Relaxed structures from a DFT study of the fcc Cu(001) / Ru-terminated CsCl-type RuAl(001) junction

They can include metastable forms and reference structures, such as a clean host or a free molecule. Learned potentials proposed many of the starting structures, and made any amorphous part.

The stack (Al30Cu91Ru40), relaxed in r2SCAN under constraints:
161
Lattice="9.2747 0 0 0 9.2747 0 0 0 35" pbc="T T F"
Cu 7.491 0.357 6.5
Cu 3.924 1.07 6.5
Cu 0.357 1.784 6.5
Cu 6.064 2.497 6.5
Cu 2.497 3.21 6.5
Cu 8.205 3.924 6.5
Cu 4.637 4.637 6.5
Cu 1.07 5.351 6.5
Cu 6.778 6.064 6.5
Cu 3.21 6.778 6.5
Cu 8.918 7.491 6.5
Cu 5.351 8.205 6.5
Cu 1.784 8.918 6.5
Cu 0 0 8.242
Cu 5.707 0.713 8.242
Cu 2.14 1.427 8.242
Cu 7.848 2.14 8.242
Cu 4.281 2.854 8.242
Cu 0.713 3.567 8.242
Cu 6.421 4.281 8.242
Cu 2.854 4.994 8.242
Cu 8.561 5.707 8.242
Cu 4.994 6.421 8.242
Cu 1.427 7.134 8.242
Cu 7.134 7.848 8.242
Cu 3.567 8.561 8.242
Cu 7.491 0.357 9.984
Cu 3.924 1.07 9.984
Cu 0.357 1.784 9.984
Cu 6.064 2.497 9.984
Cu 2.497 3.21 9.984
Cu 8.205 3.924 9.984
Cu 4.637 4.637 9.984
Cu 1.07 5.351 9.984
Cu 6.778 6.064 9.984
Cu 3.21 6.778 9.984
Cu 8.918 7.491 9.984
Cu 5.351 8.205 9.984
Cu 1.784 8.918 9.984
Cu 0.006 0.011 11.725
Cu 5.691 0.725 11.733
Cu 7.817 2.17 11.738
Cu 4.29 2.875 11.747
Cu 0.707 3.57 11.722
Cu 2.872 4.983 11.702
Cu 8.528 5.68 11.721
Cu 5.018 6.394 11.732
Cu 1.42 7.128 11.721
Cu 7.133 7.819 11.702
Cu 2.169 1.454 11.758
Cu 6.396 4.288 11.758
Cu 3.593 8.56 11.76
Cu 7.475 0.346 13.378
Cu 1.051 5.335 13.425
Cu 3.231 6.686 13.421
Cu 8.854 7.427 13.436
Cu 1.78 8.921 13.418
Cu 3.992 1.103 13.53
Cu 0.337 1.855 13.452
Cu 5.994 2.553 13.548
Cu 2.55 3.307 13.491
Cu 8.141 3.944 13.516
Cu 5.439 8.123 13.471
Cu 4.652 4.684 13.606
Cu 6.779 6.03 13.592
Cu 9.203 0.009 14.988
Cu 3.582 8.403 14.991
Cu 2.184 1.509 15.08
Cu 1.368 7.072 15.06
Cu 5.891 0.573 15.157
Cu 7.73 2.143 15.188
Cu 0.737 3.663 15.152
Cu 2.81 5.151 15.399
Cu 8.595 5.615 15.359
Cu 7.319 7.77 15.429
Cu 4.132 3.028 15.455
Cu 6.326 4.274 15.467
Cu 5.119 6.532 15.463
Cu 4.053 0.779 16.537
Cu 1.733 8.885 16.497
Cu 0.343 1.83 16.562
Cu 5.823 2.289 17.073
Cu 8.063 3.603 17.131
Cu 7.021 5.917 17.21
Cu 4.404 5.039 17.254
Cu 0.498 6.759 17.305
Cu 3.629 7.566 17.319
Cu 8.68 9.09 17.339
Cu 1.626 4.008 17.398
Cu 6.126 8.735 17.378
Cu 2.301 1.528 17.825
Ru 7.28 1.367 18.906
Ru 3.688 3.231 18.907
Ru 6.134 4.061 18.909
Ru 2.459 5.902 18.912
Ru 1.604 8.517 18.95
Ru 4.319 0.352 18.976
Ru 0.298 2.349 19
Ru 9.008 5.015 18.984
Ru 5.401 6.815 18.978
Ru 7.913 7.532 19.017
Al 9 0.243 20.45
Al 2.428 1.3 20.407
Al 5.324 2.151 20.496
Al 1.617 4.043 20.46
Al 4.333 5.04 20.526
Al 0.63 6.823 20.541
Al 3.456 7.744 20.468
Al 6.199 8.754 20.478
Al 7.944 3.204 20.607
Al 7.109 5.81 20.605
Ru 0.614 2.188 21.943
Ru 4.317 0.345 21.973
Ru 7.144 1.254 21.996
Ru 3.425 3.111 21.955
Ru 6.148 4.039 22.045
Ru 9.005 4.972 22.024
Ru 2.481 5.908 21.994
Ru 5.274 6.853 22.002
Ru 8.034 7.754 21.99
Ru 1.579 8.696 21.973
Al 8.991 0.334 23.478
Al 2.475 1.279 23.475
Al 5.259 2.17 23.488
Al 8.054 3.115 23.491
Al 1.572 4.027 23.475
Al 4.317 4.985 23.491
Al 7.124 5.904 23.494
Al 0.631 6.847 23.486
Al 3.412 7.763 23.487
Al 6.188 8.696 23.487
Ru 4.338 0.338 24.987
Ru 7.121 1.266 24.987
Ru 0.629 2.193 24.987
Ru 3.411 3.121 24.987
Ru 6.193 4.048 24.987
Ru 8.976 4.976 24.987
Ru 2.483 5.903 24.987
Ru 5.266 6.831 24.987
Ru 8.048 7.758 24.987
Ru 1.556 8.686 24.987
Al 8.976 0.338 26.503
Al 2.483 1.266 26.503
Al 5.266 2.193 26.503
Al 8.048 3.121 26.503
Al 1.556 4.048 26.503
Al 4.338 4.976 26.503
Al 7.121 5.903 26.503
Al 0.629 6.831 26.503
Al 3.411 7.758 26.503
Al 6.193 8.686 26.503
Ru 4.338 0.338 28.018
Ru 7.121 1.266 28.018
Ru 0.629 2.193 28.018
Ru 3.411 3.121 28.018
Ru 6.193 4.048 28.018
Ru 8.976 4.976 28.018
Ru 2.483 5.903 28.018
Ru 5.266 6.831 28.018
Ru 8.048 7.758 28.018
Ru 1.556 8.686 28.018

The stack (Al30Cu93Ru40, net moment 1.6 μB), relaxed in r2SCAN under constraints:
163
Lattice="9.2747 0 0 0 9.2747 0 0 0 35" pbc="T T F"
Cu 7.491 0.357 6.5
Cu 3.924 1.07 6.5
Cu 0.357 1.784 6.5
Cu 6.064 2.497 6.5
Cu 2.497 3.21 6.5
Cu 8.205 3.924 6.5
Cu 4.637 4.637 6.5
Cu 1.07 5.351 6.5
Cu 6.778 6.064 6.5
Cu 3.21 6.778 6.5
Cu 8.918 7.491 6.5
Cu 5.351 8.205 6.5
Cu 1.784 8.918 6.5
Cu 0 0 8.242
Cu 5.707 0.713 8.242
Cu 2.14 1.427 8.242
Cu 7.848 2.14 8.242
Cu 4.281 2.854 8.242
Cu 0.713 3.567 8.242
Cu 6.421 4.281 8.242
Cu 2.854 4.994 8.242
Cu 8.561 5.707 8.242
Cu 4.994 6.421 8.242
Cu 1.427 7.134 8.242
Cu 7.134 7.848 8.242
Cu 3.567 8.561 8.242
Cu 7.491 0.357 9.984
Cu 3.924 1.07 9.984
Cu 0.357 1.784 9.984
Cu 6.064 2.497 9.984
Cu 2.497 3.21 9.984
Cu 8.205 3.924 9.984
Cu 4.637 4.637 9.984
Cu 1.07 5.351 9.984
Cu 6.778 6.064 9.984
Cu 3.21 6.778 9.984
Cu 8.918 7.491 9.984
Cu 5.351 8.205 9.984
Cu 1.784 8.918 9.984
Cu 5.699 0.708 11.741
Cu 2.136 1.413 11.722
Cu 7.859 2.12 11.746
Cu 4.266 2.864 11.711
Cu 0.736 3.562 11.744
Cu 6.403 4.282 11.717
Cu 2.857 5.012 11.727
Cu 8.581 5.714 11.729
Cu 4.961 6.417 11.718
Cu 1.451 7.14 11.736
Cu 7.128 7.842 11.73
Cu 3.55 8.547 11.721
Cu 0.022 9.257 11.74
Cu 7.495 0.314 13.449
Cu 3.88 1.062 13.441
Cu 6.003 2.544 13.435
Cu 8.223 3.924 13.404
Cu 6.728 6.054 13.41
Cu 0.428 1.723 13.495
Cu 2.542 3.219 13.464
Cu 4.576 4.669 13.51
Cu 1.146 5.396 13.482
Cu 8.951 7.47 13.475
Cu 5.267 8.165 13.46
Cu 1.839 8.871 13.541
Cu 3.221 6.783 13.584
Cu 5.632 0.753 15.039
Cu 7.844 2.146 15.031
Cu 0.813 3.58 15.095
Cu 6.411 4.347 15.119
Cu 8.576 5.66 15.08
Cu 6.998 7.77 15.09
Cu 0.001 9.153 15.21
Cu 2.265 1.376 15.264
Cu 4.19 2.876 15.298
Cu 2.816 5.034 15.408
Cu 4.969 6.328 15.42
Cu 1.5 7.199 15.416
Cu 3.675 8.542 15.46
Cu 7.292 0.351 16.642
Cu 0.369 1.718 16.656
Cu 6.13 2.674 16.729
Cu 8.386 3.892 16.702
Cu 8.575 7.264 16.765
Cu 0.955 5.537 17.149
Cu 2.132 3.273 17.165
Cu 4.696 0.88 17.263
Cu 4.384 4.413 17.268
Cu 6.753 5.468 17.322
Cu 3.305 6.834 17.293
Cu 5.772 7.77 17.302
Cu 2.304 0.179 17.456
Cu 9.114 9.081 18.081
Cu 7.894 2.113 18.211
Ru 3.451 2.254 19.102
Ru 5.934 3.389 19.147
Ru 9.052 4.238 19.123
Ru 2.506 5.022 19.107
Ru 1.539 7.562 19.099
Ru 6.724 0.153 19.15
Ru 0.925 1.689 19.182
Ru 5.1 6.025 19.171
Ru 7.939 6.947 19.155
Ru 4.156 8.627 19.169
Al 8.935 8.817 20.649
Al 2.406 0.357 20.728
Al 5.185 1.363 20.746
Al 7.957 2.284 20.675
Al 7.066 5.067 20.714
Al 1.545 3.318 20.846
Al 4.231 4.133 20.824
Al 0.553 5.976 20.788
Al 3.316 6.878 20.833
Al 6.074 7.759 20.827
Ru 7.052 0.413 22.17
Ru 0.557 1.367 22.166
Ru 3.338 2.253 22.236
Ru 6.135 3.21 22.208
Ru 8.884 4.129 22.226
Ru 7.981 6.931 22.218
Ru 1.454 7.842 22.223
Ru 4.253 8.775 22.234
Ru 2.412 5.077 22.294
Ru 5.192 5.963 22.263
Al 2.39 0.421 23.722
Al 5.209 1.35 23.716
Al 7.974 2.261 23.712
Al 1.471 3.192 23.73
Al 4.272 4.108 23.738
Al 7.053 5.063 23.729
Al 0.536 5.991 23.736
Al 3.338 6.938 23.74
Al 6.122 7.85 23.724
Al 8.896 8.791 23.715
Ru 7.045 0.424 25.232
Ru 0.553 1.351 25.232
Ru 3.335 2.279 25.232
Ru 6.117 3.206 25.232
Ru 8.9 4.134 25.232
Ru 2.408 5.061 25.232
Ru 5.19 5.989 25.232
Ru 7.972 6.916 25.232
Ru 1.48 7.844 25.232
Ru 4.262 8.771 25.232
Al 2.408 0.424 26.747
Al 5.19 1.351 26.747
Al 7.972 2.279 26.747
Al 1.48 3.206 26.747
Al 4.262 4.134 26.747
Al 7.045 5.061 26.747
Al 0.553 5.989 26.747
Al 3.335 6.916 26.747
Al 6.117 7.844 26.747
Al 8.9 8.771 26.747
Ru 7.045 0.424 28.263
Ru 0.553 1.351 28.263
Ru 3.335 2.279 28.263
Ru 6.117 3.206 28.263
Ru 8.9 4.134 28.263
Ru 2.408 5.061 28.263
Ru 5.19 5.989 28.263
Ru 7.972 6.916 28.263
Ru 1.48 7.844 28.263
Ru 4.262 8.771 28.263

The stack (Al30Cu92Ru40, net moment 1.5 μB), relaxed in r2SCAN under constraints:
162
Lattice="9.2747 0 0 0 9.2747 0 0 0 35" pbc="T T F"
Cu 7.491 0.357 6.5
Cu 3.924 1.07 6.5
Cu 0.357 1.784 6.5
Cu 6.064 2.497 6.5
Cu 2.497 3.21 6.5
Cu 8.205 3.924 6.5
Cu 4.637 4.637 6.5
Cu 1.07 5.351 6.5
Cu 6.778 6.064 6.5
Cu 3.21 6.778 6.5
Cu 8.918 7.491 6.5
Cu 5.351 8.205 6.5
Cu 1.784 8.918 6.5
Cu 0 0 8.242
Cu 5.707 0.713 8.242
Cu 2.14 1.427 8.242
Cu 7.848 2.14 8.242
Cu 4.281 2.854 8.242
Cu 0.713 3.567 8.242
Cu 6.421 4.281 8.242
Cu 2.854 4.994 8.242
Cu 8.561 5.707 8.242
Cu 4.994 6.421 8.242
Cu 1.427 7.134 8.242
Cu 7.134 7.848 8.242
Cu 3.567 8.561 8.242
Cu 7.491 0.357 9.984
Cu 3.924 1.07 9.984
Cu 0.357 1.784 9.984
Cu 6.064 2.497 9.984
Cu 2.497 3.21 9.984
Cu 8.205 3.924 9.984
Cu 4.637 4.637 9.984
Cu 1.07 5.351 9.984
Cu 6.778 6.064 9.984
Cu 3.21 6.778 9.984
Cu 8.918 7.491 9.984
Cu 5.351 8.205 9.984
Cu 1.784 8.918 9.984
Cu 5.687 0.702 11.736
Cu 2.148 1.408 11.707
Cu 4.272 2.873 11.707
Cu 0.734 3.578 11.736
Cu 6.41 4.301 11.737
Cu 2.852 5.024 11.734
Cu 8.581 5.716 11.707
Cu 4.963 6.419 11.734
Cu 1.457 7.136 11.734
Cu 7.115 7.839 11.707
Cu 3.568 8.531 11.734
Cu 0.01 9.254 11.737
Cu 7.848 2.14 11.761
Cu 7.437 0.283 13.432
Cu 3.88 1.053 13.434
Cu 0.428 1.731 13.431
Cu 5.993 2.55 13.43
Cu 2.541 3.228 13.435
Cu 8.258 3.997 13.432
Cu 6.761 6.108 13.435
Cu 8.934 7.447 13.435
Cu 4.573 4.691 13.518
Cu 1.124 5.416 13.52
Cu 5.297 8.139 13.52
Cu 1.848 8.865 13.518
Cu 3.21 6.778 13.624
Cu 7.847 2.14 14.969
Cu 6.473 4.385 15.049
Cu 9.222 9.17 15.05
Cu 5.603 0.766 15.05
Cu 0.818 3.514 15.051
Cu 2.256 1.379 15.243
Cu 4.165 2.902 15.242
Cu 8.61 5.823 15.243
Cu 7.084 7.731 15.244
Cu 2.708 5.035 15.471
Cu 4.949 6.277 15.469
Cu 1.47 7.278 15.468
Cu 3.711 8.52 15.47
Cu 7.269 0.399 16.624
Cu 0.312 1.563 16.623
Cu 6.107 2.718 16.624
Cu 8.425 3.882 16.623
Cu 2.276 0.053 17.321
Cu 4.746 0.894 17.334
Cu 1.666 3.39 17.339
Cu 4.14 4.224 17.323
Cu 6.596 5.241 17.33
Cu 0.663 5.847 17.325
Cu 3.209 6.778 17.276
Cu 5.753 7.71 17.325
Cu 9.098 8.316 17.331
Cu 7.847 2.14 18.138
Ru 3.207 2.14 19.002
Ru 7.845 6.779 19
Ru 6.809 0.043 19.073
Ru 0.667 1.098 19.073
Ru 5.753 3.186 19.073
Ru 8.877 4.242 19.073
Ru 2.365 5.026 19.103
Ru 4.965 5.926 19.103
Ru 1.452 7.629 19.103
Ru 4.052 8.535 19.102
Al 5.062 1.202 20.608
Al 7.845 2.142 20.581
Al 1.354 3.084 20.607
Al 6.904 4.928 20.615
Al 8.786 8.631 20.613
Al 2.325 0.269 20.72
Al 4.091 4.014 20.718
Al 0.445 5.897 20.718
Al 5.971 7.661 20.718
Al 3.209 6.78 20.792
Ru 6.925 0.291 22.102
Ru 0.422 1.224 22.103
Ru 3.207 2.142 22.137
Ru 5.994 3.061 22.104
Ru 8.765 3.993 22.103
Ru 7.845 6.78 22.139
Ru 2.267 4.911 22.17
Ru 5.075 5.838 22.172
Ru 1.34 7.72 22.172
Ru 4.149 8.648 22.17
Al 2.274 0.3 23.643
Al 5.076 1.225 23.633
Al 7.845 2.142 23.623
Al 1.339 3.06 23.633
Al 4.141 3.984 23.643
Al 6.928 4.909 23.632
Al 0.414 5.845 23.642
Al 3.208 6.78 23.647
Al 6.002 7.714 23.642
Al 8.762 8.65 23.632
Ru 6.918 0.287 25.142
Ru 0.425 1.215 25.142
Ru 3.208 2.142 25.142
Ru 5.99 3.07 25.142
Ru 8.773 3.997 25.142
Ru 2.28 4.925 25.142
Ru 5.063 5.852 25.142
Ru 7.845 6.78 25.142
Ru 1.353 7.707 25.142
Ru 4.135 8.634 25.142
Al 2.28 0.287 26.658
Al 5.063 1.215 26.658
Al 7.845 2.142 26.658
Al 1.353 3.07 26.658
Al 4.135 3.997 26.658
Al 6.918 4.925 26.658
Al 0.425 5.852 26.658
Al 3.208 6.78 26.658
Al 5.99 7.707 26.658
Al 8.773 8.634 26.658
Ru 6.918 0.287 28.173
Ru 0.425 1.215 28.173
Ru 3.208 2.142 28.173
Ru 5.99 3.07 28.173
Ru 8.773 3.997 28.173
Ru 2.28 4.925 28.173
Ru 5.063 5.852 28.173
Ru 7.845 6.78 28.173
Ru 1.353 7.707 28.173
Ru 4.135 8.634 28.173

One of the parted halves (Al30Ru40), relaxed in r2SCAN with the first 30 atoms held:
70
Lattice="9.2747 0 0 0 9.2747 0 0 0 35" pbc="T T F"
Ru 7.045 0.424 25.232
Ru 0.553 1.351 25.232
Ru 3.335 2.279 25.232
Ru 6.117 3.206 25.232
Ru 8.9 4.134 25.232
Ru 2.408 5.061 25.232
Ru 5.19 5.989 25.232
Ru 7.972 6.916 25.232
Ru 1.48 7.844 25.232
Ru 4.262 8.771 25.232
Al 2.408 0.424 26.747
Al 5.19 1.351 26.747
Al 7.972 2.279 26.747
Al 1.48 3.206 26.747
Al 4.262 4.134 26.747
Al 7.045 5.061 26.747
Al 0.553 5.989 26.747
Al 3.335 6.916 26.747
Al 6.117 7.844 26.747
Al 8.9 8.771 26.747
Ru 7.045 0.424 28.263
Ru 0.553 1.351 28.263
Ru 3.335 2.279 28.263
Ru 6.117 3.206 28.263
Ru 8.9 4.134 28.263
Ru 2.408 5.061 28.263
Ru 5.19 5.989 28.263
Ru 7.972 6.916 28.263
Ru 1.48 7.844 28.263
Ru 4.262 8.771 28.263
Ru 2.213 4.856 19.249
Ru 5.372 6.197 19.249
Ru 6.863 0.292 19.274
Ru 0.725 1.487 19.276
Ru 3.139 2.421 19.252
Ru 6.291 3.187 19.269
Ru 8.996 3.898 19.274
Ru 7.877 7.156 19.267
Ru 1.332 7.874 19.272
Ru 4.455 8.625 19.258
Al 4.326 4.183 20.636
Al 3.272 6.865 20.645
Al 2.462 0.378 20.711
Al 5.135 1.405 20.706
Al 7.096 5.075 20.716
Al 0.5 5.987 20.715
Al 7.974 2.196 20.78
Al 8.899 8.852 20.775
Al 1.472 3.2 20.916
Al 6.131 7.847 20.915
Ru 3.355 2.289 22.231
Ru 6.123 3.218 22.21
Ru 8.881 4.133 22.249
Ru 2.42 5.076 22.218
Ru 5.177 5.974 22.218
Ru 1.476 7.835 22.212
Ru 4.245 8.762 22.228
Ru 7.024 0.44 22.27
Ru 0.573 1.335 22.27
Ru 7.993 6.92 22.252
Al 2.417 0.416 23.737
Al 5.182 1.36 23.737
Al 7.969 2.285 23.743
Al 1.488 3.216 23.742
Al 4.266 4.134 23.734
Al 7.033 5.064 23.736
Al 0.565 5.986 23.737
Al 3.331 6.917 23.733
Al 6.109 7.834 23.742
Al 8.903 8.766 23.744

One of the parted halves (Al30Ru40, net moment 1.6 μB), relaxed in r2SCAN with the first 30 atoms held:
70
Lattice="9.2747 0 0 0 9.2747 0 0 0 35" pbc="T T F"
Ru 7.045 0.424 25.232
Ru 0.553 1.351 25.232
Ru 3.335 2.279 25.232
Ru 6.117 3.206 25.232
Ru 8.9 4.134 25.232
Ru 2.408 5.061 25.232
Ru 5.19 5.989 25.232
Ru 7.972 6.916 25.232
Ru 1.48 7.844 25.232
Ru 4.262 8.771 25.232
Al 2.408 0.424 26.747
Al 5.19 1.351 26.747
Al 7.972 2.279 26.747
Al 1.48 3.206 26.747
Al 4.262 4.134 26.747
Al 7.045 5.061 26.747
Al 0.553 5.989 26.747
Al 3.335 6.916 26.747
Al 6.117 7.844 26.747
Al 8.9 8.771 26.747
Ru 7.045 0.424 28.263
Ru 0.553 1.351 28.263
Ru 3.335 2.279 28.263
Ru 6.117 3.206 28.263
Ru 8.9 4.134 28.263
Ru 2.408 5.061 28.263
Ru 5.19 5.989 28.263
Ru 7.972 6.916 28.263
Ru 1.48 7.844 28.263
Ru 4.262 8.771 28.263
Ru 6.859 0.425 19.247
Ru 0.739 1.351 19.247
Ru 3.147 2.277 19.248
Ru 6.306 3.208 19.248
Ru 8.712 4.134 19.248
Ru 2.596 5.063 19.248
Ru 5.002 5.986 19.248
Ru 8.161 6.915 19.248
Ru 1.292 7.842 19.248
Ru 4.45 8.773 19.247
Al 2.454 0.362 20.758
Al 5.144 1.413 20.758
Al 8.019 2.217 20.759
Al 1.434 3.268 20.758
Al 4.309 4.071 20.759
Al 6.998 5.123 20.76
Al 0.6 5.927 20.759
Al 3.289 6.979 20.759
Al 6.164 7.782 20.758
Al 8.853 8.832 20.759
Ru 7.016 0.423 22.229
Ru 0.582 1.352 22.229
Ru 3.306 2.278 22.229
Ru 6.146 3.207 22.229
Ru 8.871 4.133 22.229
Ru 2.437 5.062 22.229
Ru 5.161 5.988 22.229
Ru 8.001 6.917 22.229
Ru 1.451 7.843 22.229
Ru 4.292 8.772 22.229
Al 2.416 0.412 23.733
Al 5.181 1.363 23.733
Al 7.981 2.267 23.733
Al 1.472 3.218 23.733
Al 4.271 4.122 23.733
Al 7.036 5.073 23.733
Al 0.561 5.977 23.733
Al 3.326 6.928 23.733
Al 6.126 7.832 23.733
Al 8.891 8.782 23.733
